Relaxed structures from a DFT study of H2O adsorbed on Ru(0001) precovered with 3.9 O per nm²

They can include metastable forms and reference structures, such as a clean host or a free molecule. Learned potentials proposed many of the starting structures, and made any amorphous part.

A slab (H2O5Ru64), relaxed in rev-vdW-DF2 with the first 32 atoms held:
71
Lattice="10.8425 0 0 -5.4212 9.3898 0 0 0 22.5" pbc="T T F"
Ru 0 1.565 6
Ru 2.711 1.565 6
Ru 5.421 1.565 6
Ru 8.132 1.565 6
Ru -1.355 3.912 6
Ru 1.355 3.912 6
Ru 4.066 3.912 6
Ru 6.777 3.912 6
Ru -2.711 6.26 6
Ru 0 6.26 6
Ru 2.711 6.26 6
Ru 5.421 6.26 6
Ru -4.066 8.607 6
Ru -1.355 8.607 6
Ru 1.355 8.607 6
Ru 4.066 8.607 6
Ru 1.355 0.783 8.138
Ru 4.066 0.783 8.138
Ru 6.777 0.783 8.138
Ru 9.487 0.783 8.138
Ru 0 3.13 8.138
Ru 2.711 3.13 8.138
Ru 5.421 3.13 8.138
Ru 8.132 3.13 8.138
Ru -1.355 5.477 8.138
Ru 1.355 5.477 8.138
Ru 4.066 5.477 8.138
Ru 6.777 5.477 8.138
Ru -2.711 7.825 8.138
Ru 0 7.825 8.138
Ru 2.711 7.825 8.138
Ru 5.421 7.825 8.138
Ru 0.004 1.561 10.239
Ru 5.43 1.561 10.238
Ru -2.704 6.255 10.238
Ru 2.717 6.258 10.241
Ru 2.715 1.54 10.29
Ru 8.136 1.537 10.296
Ru -1.33 3.923 10.293
Ru 1.335 3.926 10.291
Ru 4.089 3.923 10.294
Ru 6.754 3.926 10.289
Ru 0.005 6.232 10.295
Ru 5.424 6.232 10.295
Ru -4.04 8.615 10.291
Ru -1.379 8.618 10.287
Ru 1.382 8.62 10.296
Ru 4.042 8.623 10.293
Ru 2.71 3.122 12.333
Ru 8.131 3.128 12.304
Ru 0.001 7.828 12.304
Ru 5.419 7.827 12.303
Ru 1.431 0.721 12.382
Ru 3.998 0.726 12.379
Ru 6.853 0.741 12.407
Ru 9.419 0.747 12.406
Ru -0.01 3.214 12.385
Ru 5.431 3.215 12.384
Ru -1.273 5.429 12.396
Ru 1.276 5.445 12.39
Ru 4.155 5.439 12.393
Ru 6.703 5.435 12.395
Ru -2.712 7.909 12.395
Ru 2.709 7.918 12.401
O -2.704 6.257 13.535
O 2.717 6.255 13.526
O 0.037 1.575 13.559
O 5.397 1.575 13.557
O 2.707 3.039 14.586
H 1.922 2.511 14.844
H 3.491 2.511 14.845

A slab (H2O5Ru64), relaxed in rev-vdW-DF2 with the first 32 atoms held:
71
Lattice="10.8425 0 0 -5.4212 9.3898 0 0 0 22.5" pbc="T T F"
Ru 0 1.565 6
Ru 2.711 1.565 6
Ru 5.421 1.565 6
Ru 8.132 1.565 6
Ru -1.355 3.912 6
Ru 1.355 3.912 6
Ru 4.066 3.912 6
Ru 6.777 3.912 6
Ru -2.711 6.26 6
Ru 0 6.26 6
Ru 2.711 6.26 6
Ru 5.421 6.26 6
Ru -4.066 8.607 6
Ru -1.355 8.607 6
Ru 1.355 8.607 6
Ru 4.066 8.607 6
Ru 1.355 0.783 8.138
Ru 4.066 0.783 8.138
Ru 6.777 0.783 8.138
Ru 9.487 0.783 8.138
Ru 0 3.13 8.138
Ru 2.711 3.13 8.138
Ru 5.421 3.13 8.138
Ru 8.132 3.13 8.138
Ru -1.355 5.477 8.138
Ru 1.355 5.477 8.138
Ru 4.066 5.477 8.138
Ru 6.777 5.477 8.138
Ru -2.711 7.825 8.138
Ru 0 7.825 8.138
Ru 2.711 7.825 8.138
Ru 5.421 7.825 8.138
Ru 0.003 1.56 10.232
Ru 5.439 1.56 10.246
Ru 2.7 1.546 10.29
Ru 8.127 1.546 10.305
Ru -1.341 3.912 10.275
Ru 1.334 3.913 10.293
Ru 4.088 3.923 10.292
Ru 6.764 3.918 10.266
Ru 5.421 6.242 10.271
Ru -2.702 6.256 10.273
Ru 0.005 6.25 10.282
Ru 2.721 6.264 10.251
Ru -4.053 8.611 10.274
Ru -1.361 8.607 10.276
Ru 1.372 8.615 10.262
Ru 4.046 8.613 10.302
Ru 2.71 3.122 12.332
Ru 8.118 3.154 12.31
Ru -1.32 5.469 12.338
Ru 6.756 5.466 12.328
Ru -2.698 7.845 12.333
Ru 5.438 7.801 12.31
Ru 1.422 0.71 12.38
Ru 3.981 0.753 12.365
Ru 9.455 0.764 12.392
Ru -0.026 3.216 12.386
Ru 5.428 3.216 12.373
Ru 1.284 5.415 12.382
Ru 4.158 5.436 12.383
Ru -0.072 7.784 12.393
Ru 6.821 0.79 12.46
Ru 2.733 7.874 12.45
O 2.733 6.156 13.544
O 0.041 1.578 13.56
O 5.313 1.64 13.586
O 1.255 8.55 13.648
O 2.75 3.024 14.579
H 3.562 2.523 14.809
H 1.994 2.472 14.866
